Relaxed structures from a DFT study of the reaction SiH4(g) → SiH3* + H* (dissociative adsorption) at the two atoms of one dimer (bare Si and bare Si) on clean Si(001)-2×1, with one Ga atom just under the site

They can include metastable forms and reference structures, such as a clean host or a free molecule. Learned potentials proposed many of the starting structures, and made any amorphous part.

A slab (GaH36Si112, net moment 1 μB), relaxed in r2SCAN+rVV10 with the first 64 atoms held:
149
Lattice="15.3748 0 0 0 15.3748 0 0 0 25" pbc="T T F"
H 1.922 0.789 6
H 5.766 0.789 6
H 9.609 0.789 6
H 13.453 0.789 6
H 1.922 3.055 6
H 5.766 3.055 6
H 9.609 3.055 6
H 13.453 3.055 6
H 1.922 4.633 6
H 5.766 4.633 6
H 9.609 4.633 6
H 13.453 4.633 6
H 1.922 6.899 6
H 5.766 6.899 6
H 9.609 6.899 6
H 13.453 6.899 6
H 1.922 8.476 6
H 5.766 8.476 6
H 9.609 8.476 6
H 13.453 8.476 6
H 1.922 10.742 6
H 5.766 10.742 6
H 9.609 10.742 6
H 13.453 10.742 6
H 1.922 12.32 6
H 5.766 12.32 6
H 9.609 12.32 6
H 13.453 12.32 6
H 1.922 14.586 6
H 5.766 14.586 6
H 9.609 14.586 6
H 13.453 14.586 6
Si 1.922 1.922 6.968
Si 5.766 1.922 6.968
Si 9.609 1.922 6.968
Si 13.453 1.922 6.968
Si 1.922 5.766 6.968
Si 5.766 5.766 6.968
Si 9.609 5.766 6.968
Si 13.453 5.766 6.968
Si 1.922 9.609 6.968
Si 5.766 9.609 6.968
Si 9.609 9.609 6.968
Si 13.453 9.609 6.968
Si 1.922 13.453 6.968
Si 5.766 13.453 6.968
Si 9.609 13.453 6.968
Si 13.453 13.453 6.968
Si 0 1.922 8.327
Si 3.844 1.922 8.327
Si 7.687 1.922 8.327
Si 11.531 1.922 8.327
Si 0 5.766 8.327
Si 3.844 5.766 8.327
Si 7.687 5.766 8.327
Si 11.531 5.766 8.327
Si 0 9.609 8.327
Si 3.844 9.609 8.327
Si 7.687 9.609 8.327
Si 11.531 9.609 8.327
Si 0 13.453 8.327
Si 3.844 13.453 8.327
Si 7.687 13.453 8.327
Si 11.531 13.453 8.327
Si 7.671 -0.001 9.682
Si 11.597 -0.001 9.679
Si 3.861 3.842 9.683
Si 7.636 3.848 9.698
Si 11.541 3.845 9.688
Si 15.306 3.844 9.681
Si 3.899 7.693 9.674
Si 7.67 7.683 9.696
Si 11.577 7.682 9.691
Si 15.353 7.69 9.68
Si 3.868 11.53 9.689
Si 7.628 11.53 9.685
Si 11.552 11.536 9.681
Si 15.319 11.532 9.679
Si 3.906 15.372 9.676
Si 15.365 15.372 9.678
Si 1.887 3.84 10.935
Si 1.946 7.688 10.934
Si 1.896 11.526 10.942
Si 9.588 11.525 10.938
Si 1.956 15.371 10.938
Si 9.64 15.362 10.937
Si 9.591 3.867 10.975
Si 9.63 7.654 10.977
Si 5.733 3.862 11.143
Si 13.421 3.851 11.141
Si 5.772 7.695 11.13
Si 13.478 7.695 11.132
Si 13.432 11.536 11.129
Si 5.789 15.368 11.131
Si 13.491 15.367 11.126
Si 5.745 11.524 11.152
Si 1.927 1.919 12.262
Si 9.651 1.918 12.254
Si 1.884 5.764 12.256
Si 1.928 9.604 12.271
Si 9.625 9.607 12.253
Si 1.928 13.45 12.265
Si 9.615 13.446 12.273
Si 9.605 5.737 12.376
Si 5.742 1.919 12.525
Si 13.479 1.91 12.524
Si 5.688 5.789 12.536
Si 13.45 5.782 12.546
Si 13.456 9.622 12.533
Si 13.463 13.452 12.542
Si 5.787 9.601 12.565
Si 5.768 13.454 12.551
Si 7.783 1.904 13.747
Si 3.734 1.817 13.806
Si 11.468 1.787 13.77
Si 0.113 2.025 13.796
Si 0.086 5.656 13.793
Si 3.684 5.886 13.78
Si 11.465 5.942 13.834
Si 3.745 9.498 13.808
Si 11.442 9.514 13.793
Si 0.101 9.722 13.793
Si 7.848 9.732 13.782
Si 0.112 13.345 13.8
Si 7.79 13.331 13.818
Si 3.741 13.559 13.805
Si 11.44 13.552 13.8
Ga 7.634 5.861 13.899
Si 0.997 -0.001 14.536
Si 2.84 3.849 14.526
Si 0.96 7.687 14.528
Si 2.858 11.528 14.536
Si 10.542 11.531 14.524
Si 8.748 15.314 14.519
Si 10.804 3.85 14.599
Si 8.528 3.859 14.752
Si 8.689 7.791 14.776
Si 3.22 0 15.264
Si 0.617 3.843 15.252
Si 3.178 7.686 15.259
Si 11.019 7.754 15.333
Si 0.634 11.53 15.256
Si 8.318 11.526 15.26
Si 10.961 15.368 15.265
H 5.944 9.018 16.206
H 8.152 8.055 16.515
H 6.212 6.685 16.969
Si 6.699 8.075 17.049
H 6.837 8.545 18.446

A slab (GaH36Si112, net moment 1 μB), relaxed in r2SCAN+rVV10 with the first 64 atoms held:
149
Lattice="15.3748 0 0 0 15.3748 0 0 0 25" pbc="T T F"
H 1.922 0.789 6
H 5.766 0.789 6
H 9.609 0.789 6
H 13.453 0.789 6
H 1.922 3.055 6
H 5.766 3.055 6
H 9.609 3.055 6
H 13.453 3.055 6
H 1.922 4.633 6
H 5.766 4.633 6
H 9.609 4.633 6
H 13.453 4.633 6
H 1.922 6.899 6
H 5.766 6.899 6
H 9.609 6.899 6
H 13.453 6.899 6
H 1.922 8.476 6
H 5.766 8.476 6
H 9.609 8.476 6
H 13.453 8.476 6
H 1.922 10.742 6
H 5.766 10.742 6
H 9.609 10.742 6
H 13.453 10.742 6
H 1.922 12.32 6
H 5.766 12.32 6
H 9.609 12.32 6
H 13.453 12.32 6
H 1.922 14.586 6
H 5.766 14.586 6
H 9.609 14.586 6
H 13.453 14.586 6
Si 1.922 1.922 6.968
Si 5.766 1.922 6.968
Si 9.609 1.922 6.968
Si 13.453 1.922 6.968
Si 1.922 5.766 6.968
Si 5.766 5.766 6.968
Si 9.609 5.766 6.968
Si 13.453 5.766 6.968
Si 1.922 9.609 6.968
Si 5.766 9.609 6.968
Si 9.609 9.609 6.968
Si 13.453 9.609 6.968
Si 1.922 13.453 6.968
Si 5.766 13.453 6.968
Si 9.609 13.453 6.968
Si 13.453 13.453 6.968
Si 0 1.922 8.327
Si 3.844 1.922 8.327
Si 7.687 1.922 8.327
Si 11.531 1.922 8.327
Si 0 5.766 8.327
Si 3.844 5.766 8.327
Si 7.687 5.766 8.327
Si 11.531 5.766 8.327
Si 0 9.609 8.327
Si 3.844 9.609 8.327
Si 7.687 9.609 8.327
Si 11.531 9.609 8.327
Si 0 13.453 8.327
Si 3.844 13.453 8.327
Si 7.687 13.453 8.327
Si 11.531 13.453 8.327
Si 7.67 -0.001 9.681
Si 11.596 -0.001 9.678
Si 3.861 3.841 9.683
Si 7.635 3.848 9.697
Si 11.542 3.845 9.689
Si 15.306 3.844 9.68
Si 3.899 7.693 9.674
Si 7.67 7.683 9.697
Si 11.577 7.683 9.693
Si 15.353 7.69 9.681
Si 3.867 11.53 9.687
Si 7.628 11.53 9.684
Si 11.553 11.535 9.682
Si 15.318 11.532 9.679
Si 3.906 15.373 9.676
Si 15.365 15.372 9.678
Si 1.887 3.84 10.934
Si 1.946 7.689 10.935
Si 1.896 11.528 10.94
Si 9.587 11.526 10.939
Si 1.955 15.372 10.938
Si 9.64 15.363 10.937
Si 9.59 3.867 10.975
Si 9.631 7.656 10.98
Si 5.733 3.86 11.141
Si 13.423 3.851 11.142
Si 5.773 7.694 11.131
Si 13.478 7.695 11.133
Si 5.744 11.525 11.149
Si 13.433 11.535 11.131
Si 5.789 15.368 11.13
Si 13.491 15.367 11.126
Si 1.926 1.92 12.262
Si 9.649 1.919 12.254
Si 1.884 5.763 12.254
Si 1.929 9.607 12.269
Si 9.621 9.61 12.259
Si 9.614 13.448 12.272
Si 1.927 13.45 12.264
Si 9.601 5.737 12.375
Si 5.742 1.919 12.524
Si 13.48 1.909 12.523
Si 5.687 5.786 12.534
Si 13.456 5.783 12.548
Si 13.461 9.62 12.537
Si 5.766 13.454 12.549
Si 13.463 13.452 12.542
Si 5.786 9.603 12.562
Si 7.782 1.9 13.748
Si 3.733 1.817 13.805
Si 11.468 1.782 13.769
Si 0.113 2.025 13.796
Si 0.092 5.664 13.798
Si 3.685 5.885 13.776
Si 11.466 5.934 13.829
Si 3.748 9.501 13.804
Si 11.444 9.517 13.794
Si 0.108 9.718 13.798
Si 7.84 9.734 13.789
Si 0.112 13.345 13.8
Si 7.788 13.329 13.814
Si 3.74 13.56 13.803
Si 11.439 13.551 13.799
Ga 7.629 5.84 13.903
Si 0.997 -0.001 14.535
Si 2.84 3.85 14.527
Si 0.984 7.69 14.537
Si 2.858 11.528 14.536
Si 10.54 11.532 14.527
Si 8.745 15.309 14.519
Si 10.796 3.845 14.589
Si 8.522 3.845 14.775
Si 8.671 7.781 14.769
Si 3.219 0 15.263
Si 0.617 3.844 15.252
Si 3.207 7.687 15.26
Si 11.001 7.746 15.312
Si 0.634 11.531 15.257
Si 8.314 11.53 15.263
Si 10.958 15.366 15.267
H 7.846 8.062 16.362
Si 8.397 8.198 17.801
H 9.368 9.303 17.836
H 8.978 6.884 18.136
H 7.175 8.49 18.587

A slab (GaH36Si112, net moment 1 μB), relaxed in r2SCAN+rVV10 with the first 64 atoms held:
149
Lattice="15.3748 0 0 0 15.3748 0 0 0 25" pbc="T T F"
H 1.922 0.789 6
H 5.766 0.789 6
H 9.609 0.789 6
H 13.453 0.789 6
H 1.922 3.055 6
H 5.766 3.055 6
H 9.609 3.055 6
H 13.453 3.055 6
H 1.922 4.633 6
H 5.766 4.633 6
H 9.609 4.633 6
H 13.453 4.633 6
H 1.922 6.899 6
H 5.766 6.899 6
H 9.609 6.899 6
H 13.453 6.899 6
H 1.922 8.476 6
H 5.766 8.476 6
H 9.609 8.476 6
H 13.453 8.476 6
H 1.922 10.742 6
H 5.766 10.742 6
H 9.609 10.742 6
H 13.453 10.742 6
H 1.922 12.32 6
H 5.766 12.32 6
H 9.609 12.32 6
H 13.453 12.32 6
H 1.922 14.586 6
H 5.766 14.586 6
H 9.609 14.586 6
H 13.453 14.586 6
Si 1.922 1.922 6.968
Si 5.766 1.922 6.968
Si 9.609 1.922 6.968
Si 13.453 1.922 6.968
Si 1.922 5.766 6.968
Si 5.766 5.766 6.968
Si 9.609 5.766 6.968
Si 13.453 5.766 6.968
Si 1.922 9.609 6.968
Si 5.766 9.609 6.968
Si 9.609 9.609 6.968
Si 13.453 9.609 6.968
Si 1.922 13.453 6.968
Si 5.766 13.453 6.968
Si 9.609 13.453 6.968
Si 13.453 13.453 6.968
Si 0 1.922 8.327
Si 3.844 1.922 8.327
Si 7.687 1.922 8.327
Si 11.531 1.922 8.327
Si 0 5.766 8.327
Si 3.844 5.766 8.327
Si 7.687 5.766 8.327
Si 11.531 5.766 8.327
Si 0 9.609 8.327
Si 3.844 9.609 8.327
Si 7.687 9.609 8.327
Si 11.531 9.609 8.327
Si 0 13.453 8.327
Si 3.844 13.453 8.327
Si 7.687 13.453 8.327
Si 11.531 13.453 8.327
Si 7.668 0.002 9.683
Si 11.595 0 9.681
Si 3.857 3.839 9.68
Si 7.629 3.849 9.696
Si 11.531 3.849 9.695
Si 15.305 3.843 9.678
Si 3.903 7.691 9.676
Si 7.672 7.68 9.7
Si 11.582 7.683 9.692
Si 15.357 7.69 9.681
Si 3.868 11.529 9.687
Si 7.625 11.531 9.68
Si 11.555 11.536 9.679
Si 15.321 11.533 9.676
Si 3.907 15.371 9.678
Si 15.365 15.372 9.678
Si 9.637 0.01 10.94
Si 1.885 3.838 10.932
Si 1.949 7.689 10.936
Si 1.897 11.526 10.939
Si 9.586 11.549 10.926
Si 1.956 15.371 10.939
Si 9.574 3.899 10.985
Si 9.637 7.677 10.979
Si 5.726 3.846 11.138
Si 13.421 3.848 11.137
Si 5.777 7.683 11.137
Si 13.482 7.693 11.134
Si 5.744 11.515 11.147
Si 13.437 11.536 11.126
Si 5.79 15.358 11.136
Si 13.491 15.367 11.126
Si 9.621 9.632 12.24
Si 1.924 1.919 12.263
Si 9.633 1.946 12.257
Si 1.886 5.761 12.252
Si 1.933 9.607 12.271
Si 1.929 13.448 12.264
Si 9.614 13.467 12.268
Si 9.6 5.786 12.395
Si 5.743 1.908 12.53
Si 13.48 1.911 12.522
Si 5.687 5.765 12.533
Si 13.472 5.774 12.546
Si 13.47 9.622 12.531
Si 13.465 13.45 12.54
Si 5.793 9.593 12.56
Si 5.775 13.438 12.552
Si 11.434 9.545 13.747
Si 3.732 1.807 13.807
Si 11.467 1.799 13.766
Si 7.783 1.864 13.756
Si 0.112 2.024 13.799
Si 0.101 5.656 13.8
Si 3.684 5.872 13.774
Si 11.494 5.924 13.843
Si 3.754 9.493 13.807
Si 0.111 9.719 13.798
Si 7.846 9.687 13.787
Si 0.113 13.341 13.799
Si 7.796 13.266 13.822
Si 3.742 13.548 13.801
Si 11.428 13.559 13.772
Ga 7.589 5.728 13.961
Si 2.837 3.838 14.528
Si 0.986 7.688 14.531
Si 2.86 11.518 14.54
Si 8.731 15.258 14.514
Si 0.995 15.37 14.533
Si 10.75 3.85 14.571
Si 8.703 7.678 14.607
Si 10.614 11.544 14.659
Si 8.478 3.764 14.907
Si 10.959 7.765 15.235
Si 10.949 15.366 15.248
Si 0.616 3.839 15.261
Si 3.206 7.677 15.255
Si 0.632 11.528 15.263
Si 8.308 11.48 15.301
Si 3.217 15.364 15.261
H 11.548 11.553 16.209
Si 11.096 11.506 17.689
H 10.318 10.269 17.868
H 10.332 12.74 17.942
H 12.39 11.475 18.409
